Relaxed structures from a DFT study of Al(CH3)2Cl adsorbed on Cu(111)

They can include metastable forms and reference structures, such as a clean host or a free molecule. Learned potentials proposed many of the starting structures, and made any amorphous part.

A slab (AlC2ClCu64H6), relaxed in rev-vdW-DF2 with the first 32 atoms held:
74
Lattice="10.2041 0 0 -5.102 8.837 0 0 0 22.5" pbc="T T F"
Cu 1.276 0.736 6
Cu 3.826 0.736 6
Cu 6.378 0.736 6
Cu 8.929 0.736 6
Cu 0 2.946 6
Cu 2.551 2.946 6
Cu 5.102 2.946 6
Cu 7.653 2.946 6
Cu -1.276 5.155 6
Cu 1.275 5.155 6
Cu 3.826 5.155 6
Cu 6.378 5.155 6
Cu -2.551 7.364 6
Cu 0 7.364 6
Cu 2.551 7.364 6
Cu 5.102 7.364 6
Cu 0 0 8.083
Cu 2.551 0 8.083
Cu 5.102 0 8.083
Cu 7.653 0 8.083
Cu -1.276 2.209 8.083
Cu 1.275 2.209 8.083
Cu 3.826 2.209 8.083
Cu 6.378 2.209 8.083
Cu -2.551 4.418 8.083
Cu 0 4.418 8.083
Cu 2.551 4.418 8.083
Cu 5.102 4.418 8.083
Cu -3.827 6.628 8.083
Cu -1.276 6.628 8.083
Cu 1.276 6.628 8.083
Cu 3.826 6.628 8.083
Cu 5.066 1.494 10.142
Cu 7.625 1.49 10.145
Cu -1.311 3.7 10.141
Cu 1.242 3.701 10.146
Cu 3.793 3.7 10.141
Cu 6.341 3.702 10.139
Cu -2.587 5.91 10.142
Cu -0.034 5.909 10.146
Cu 2.517 5.913 10.149
Cu 5.066 5.915 10.148
Cu -1.31 8.121 10.146
Cu 1.243 8.119 10.148
Cu 3.79 8.119 10.137
Cu -0.022 1.486 10.172
Cu 2.503 1.486 10.171
Cu -3.862 8.135 10.171
Cu 8.875 0.745 12.22
Cu 3.806 0.757 12.191
Cu 6.329 0.761 12.199
Cu -0.053 2.995 12.188
Cu 2.513 2.993 12.191
Cu 5.062 2.973 12.202
Cu 7.608 2.972 12.191
Cu -1.318 5.179 12.21
Cu 1.233 5.186 12.213
Cu 3.78 5.174 12.202
Cu 6.335 5.176 12.194
Cu -2.581 7.368 12.187
Cu -0.036 7.384 12.207
Cu 2.505 7.389 12.212
Cu 5.038 7.389 12.213
Cu 1.238 0.761 12.316
Al 4.72 8.652 14.545
Cl 1.59 0.959 14.69
H 8.405 2.013 14.919
H 5.91 6.329 14.934
H 7.41 0.558 15.192
H 4.151 6.194 15.196
C 8.419 0.984 15.307
C 5.023 6.855 15.315
H 8.641 1.042 16.39
H 5.176 7.02 16.399

A slab (AlC2ClCu64H6), relaxed in rev-vdW-DF2 with the first 32 atoms held:
74
Lattice="10.2041 0 0 -5.102 8.837 0 0 0 22.5" pbc="T T F"
Cu 1.276 0.736 6
Cu 3.826 0.736 6
Cu 6.378 0.736 6
Cu 8.929 0.736 6
Cu 0 2.946 6
Cu 2.551 2.946 6
Cu 5.102 2.946 6
Cu 7.653 2.946 6
Cu -1.276 5.155 6
Cu 1.275 5.155 6
Cu 3.826 5.155 6
Cu 6.378 5.155 6
Cu -2.551 7.364 6
Cu 0 7.364 6
Cu 2.551 7.364 6
Cu 5.102 7.364 6
Cu 0 0 8.083
Cu 2.551 0 8.083
Cu 5.102 0 8.083
Cu 7.653 0 8.083
Cu -1.276 2.209 8.083
Cu 1.275 2.209 8.083
Cu 3.826 2.209 8.083
Cu 6.378 2.209 8.083
Cu -2.551 4.418 8.083
Cu 0 4.418 8.083
Cu 2.551 4.418 8.083
Cu 5.102 4.418 8.083
Cu -3.827 6.628 8.083
Cu -1.276 6.628 8.083
Cu 1.276 6.628 8.083
Cu 3.826 6.628 8.083
Cu -0.033 1.492 10.141
Cu 2.517 1.492 10.145
Cu 5.063 1.493 10.142
Cu 7.618 1.491 10.145
Cu -1.308 3.703 10.145
Cu 6.342 3.703 10.148
Cu -2.588 5.915 10.142
Cu -0.032 5.912 10.14
Cu -3.86 8.12 10.145
Cu -1.306 8.118 10.146
Cu 1.242 8.118 10.139
Cu 1.24 3.708 10.151
Cu 3.791 3.715 10.169
Cu 2.533 5.902 10.171
Cu 5.056 5.905 10.169
Cu 3.787 8.119 10.15
Cu 1.23 0.763 12.211
Cu 3.783 0.757 12.206
Cu 6.333 0.764 12.194
Cu 8.885 0.768 12.198
Cu -0.049 2.968 12.198
Cu 2.494 2.951 12.19
Cu 5.07 2.951 12.191
Cu 7.617 2.967 12.208
Cu -1.322 5.18 12.193
Cu 1.221 5.195 12.221
Cu 6.357 5.181 12.191
Cu -2.59 7.391 12.206
Cu -0.046 7.391 12.212
Cu 2.49 7.392 12.22
Cu 5.069 7.411 12.19
Cu 3.784 5.179 12.313
Al 2.188 6.106 14.543
Cl 4.156 4.957 14.691
H 0.742 3.925 14.92
H 3.387 8.431 14.923
H -0.227 5.394 15.206
H 1.631 8.564 15.203
C 0.776 4.952 15.311
C 2.504 7.902 15.312
H 1.007 4.888 16.391
H 2.669 7.732 16.392

A slab (AlC2ClCu64H6), relaxed in rev-vdW-DF2 with the first 32 atoms held:
74
Lattice="10.2041 0 0 -5.102 8.837 0 0 0 22.5" pbc="T T F"
Cu 1.276 0.736 6
Cu 3.826 0.736 6
Cu 6.378 0.736 6
Cu 8.929 0.736 6
Cu 0 2.946 6
Cu 2.551 2.946 6
Cu 5.102 2.946 6
Cu 7.653 2.946 6
Cu -1.276 5.155 6
Cu 1.275 5.155 6
Cu 3.826 5.155 6
Cu 6.378 5.155 6
Cu -2.551 7.364 6
Cu 0 7.364 6
Cu 2.551 7.364 6
Cu 5.102 7.364 6
Cu 0 0 8.083
Cu 2.551 0 8.083
Cu 5.102 0 8.083
Cu 7.653 0 8.083
Cu -1.276 2.209 8.083
Cu 1.275 2.209 8.083
Cu 3.826 2.209 8.083
Cu 6.378 2.209 8.083
Cu -2.551 4.418 8.083
Cu 0 4.418 8.083
Cu 2.551 4.418 8.083
Cu 5.102 4.418 8.083
Cu -3.827 6.628 8.083
Cu -1.276 6.628 8.083
Cu 1.276 6.628 8.083
Cu 3.826 6.628 8.083
Cu -0.034 1.498 10.149
Cu 2.517 1.492 10.146
Cu 5.071 1.493 10.149
Cu 1.24 3.703 10.139
Cu 3.794 3.705 10.142
Cu -0.033 5.912 10.141
Cu 2.512 5.909 10.146
Cu 5.067 5.91 10.143
Cu -3.864 8.119 10.143
Cu -1.309 8.118 10.148
Cu 1.245 8.12 10.14
Cu 3.792 8.119 10.141
Cu 7.617 1.504 10.168
Cu -1.328 3.693 10.17
Cu 6.354 3.694 10.17
Cu -2.579 5.906 10.151
Cu 6.325 0.741 12.192
Cu 8.9 0.739 12.189
Cu 1.237 0.758 12.196
Cu 3.779 0.758 12.209
Cu -0.034 2.984 12.216
Cu 2.511 2.971 12.197
Cu 5.037 2.968 12.19
Cu -1.301 5.181 12.219
Cu 1.238 5.181 12.213
Cu 3.779 5.183 12.204
Cu 6.323 5.202 12.19
Cu -2.594 7.393 12.196
Cu -0.039 7.393 12.198
Cu 2.508 7.385 12.205
Cu 5.059 7.389 12.21
Cu 7.609 2.971 12.312
Al -0.986 3.881 14.542
Cl 7.224 2.773 14.684
H 0.382 1.658 14.934
H -2.128 6.233 14.926
H 1.412 3.091 15.192
H -0.369 6.324 15.202
C 0.393 2.69 15.314
C -1.257 5.683 15.312
H 0.173 2.647 16.397
H -1.423 5.517 16.393

A slab (AlC2ClCu64H6), relaxed in rev-vdW-DF2 with the first 32 atoms held:
74
Lattice="10.2041 0 0 -5.102 8.837 0 0 0 22.5" pbc="T T F"
Cu 1.276 0.736 6
Cu 3.826 0.736 6
Cu 6.378 0.736 6
Cu 8.929 0.736 6
Cu 0 2.946 6
Cu 2.551 2.946 6
Cu 5.102 2.946 6
Cu 7.653 2.946 6
Cu -1.276 5.155 6
Cu 1.275 5.155 6
Cu 3.826 5.155 6
Cu 6.378 5.155 6
Cu -2.551 7.364 6
Cu 0 7.364 6
Cu 2.551 7.364 6
Cu 5.102 7.364 6
Cu 0 0 8.083
Cu 2.551 0 8.083
Cu 5.102 0 8.083
Cu 7.653 0 8.083
Cu -1.276 2.209 8.083
Cu 1.275 2.209 8.083
Cu 3.826 2.209 8.083
Cu 6.378 2.209 8.083
Cu -2.551 4.418 8.083
Cu 0 4.418 8.083
Cu 2.551 4.418 8.083
Cu 5.102 4.418 8.083
Cu -3.827 6.628 8.083
Cu -1.276 6.628 8.083
Cu 1.276 6.628 8.083
Cu 3.826 6.628 8.083
Cu -0.036 1.493 10.139
Cu 2.517 1.492 10.146
Cu 5.07 1.493 10.148
Cu 7.618 1.491 10.14
Cu 1.236 3.699 10.149
Cu 3.792 3.705 10.143
Cu 2.517 5.912 10.141
Cu 5.068 5.912 10.143
Cu -3.863 8.117 10.142
Cu -1.309 8.118 10.149
Cu 1.243 8.117 10.14
Cu 3.792 8.125 10.146
Cu -1.311 3.722 10.17
Cu 6.35 3.699 10.151
Cu -2.573 5.905 10.17
Cu -0.045 5.907 10.168
Cu 1.233 0.758 12.197
Cu 3.784 0.767 12.209
Cu 6.333 0.756 12.198
Cu 8.887 0.756 12.213
Cu -0.052 2.956 12.216
Cu 2.512 2.968 12.197
Cu 5.055 2.968 12.195
Cu 7.616 2.954 12.218
Cu 1.259 5.178 12.19
Cu 3.783 5.18 12.21
Cu 6.309 5.178 12.19
Cu -2.604 7.409 12.19
Cu -0.031 7.407 12.192
Cu 2.511 7.391 12.205
Cu 5.054 7.391 12.204
Cu -1.32 5.18 12.312
Al -1.317 3.329 14.542
Cl -1.321 5.61 14.685
H 1.292 3.204 14.93
H 6.277 3.191 14.929
H 0.53 1.615 15.199
H 7.045 1.603 15.194
C 0.393 2.701 15.314
C 7.179 2.69 15.31
H 0.327 2.921 16.396
H 7.247 2.908 16.393

A slab (AlC2ClCu64H6), relaxed in rev-vdW-DF2 with the first 32 atoms held:
74
Lattice="10.2041 0 0 -5.102 8.837 0 0 0 22.5" pbc="T T F"
Cu 1.276 0.736 6
Cu 3.826 0.736 6
Cu 6.378 0.736 6
Cu 8.929 0.736 6
Cu 0 2.946 6
Cu 2.551 2.946 6
Cu 5.102 2.946 6
Cu 7.653 2.946 6
Cu -1.276 5.155 6
Cu 1.275 5.155 6
Cu 3.826 5.155 6
Cu 6.378 5.155 6
Cu -2.551 7.364 6
Cu 0 7.364 6
Cu 2.551 7.364 6
Cu 5.102 7.364 6
Cu 0 0 8.083
Cu 2.551 0 8.083
Cu 5.102 0 8.083
Cu 7.653 0 8.083
Cu -1.276 2.209 8.083
Cu 1.275 2.209 8.083
Cu 3.826 2.209 8.083
Cu 6.378 2.209 8.083
Cu -2.551 4.418 8.083
Cu 0 4.418 8.083
Cu 2.551 4.418 8.083
Cu 5.102 4.418 8.083
Cu -3.827 6.628 8.083
Cu -1.276 6.628 8.083
Cu 1.276 6.628 8.083
Cu 3.826 6.628 8.083
Cu -0.039 1.493 10.142
Cu 2.516 1.49 10.145
Cu 5.069 1.492 10.141
Cu 7.619 1.492 10.145
Cu 1.24 3.702 10.148
Cu 3.794 3.703 10.145
Cu 2.514 5.915 10.142
Cu 5.07 5.912 10.139
Cu -3.86 8.118 10.14
Cu 1.242 8.12 10.145
Cu 3.796 8.118 10.146
Cu -1.311 3.715 10.169
Cu 6.342 3.707 10.15
Cu -2.569 5.902 10.171
Cu -0.046 5.905 10.169
Cu -1.316 8.118 10.151
Cu 1.231 0.764 12.193
Cu 3.783 0.768 12.198
Cu 6.332 0.762 12.211
Cu 8.885 0.756 12.206
Cu -0.033 2.95 12.191
Cu 2.515 2.966 12.208
Cu 5.053 2.967 12.198
Cu 7.596 2.95 12.189
Cu 1.255 5.18 12.191
Cu 3.78 5.179 12.194
Cu 6.323 5.194 12.22
Cu -2.613 7.391 12.221
Cu -0.033 7.411 12.19
Cu 2.512 7.391 12.206
Cu 5.055 7.391 12.212
Cu -1.318 5.179 12.313
Al -2.916 6.095 14.543
Cl -0.937 4.965 14.69
H 5.871 3.896 14.921
H -1.748 8.437 14.921
H 4.881 5.352 15.203
H -3.505 8.543 15.207
C 5.889 4.925 15.31
C -2.621 7.894 15.312
H 6.12 4.865 16.391
H -2.449 7.725 16.392
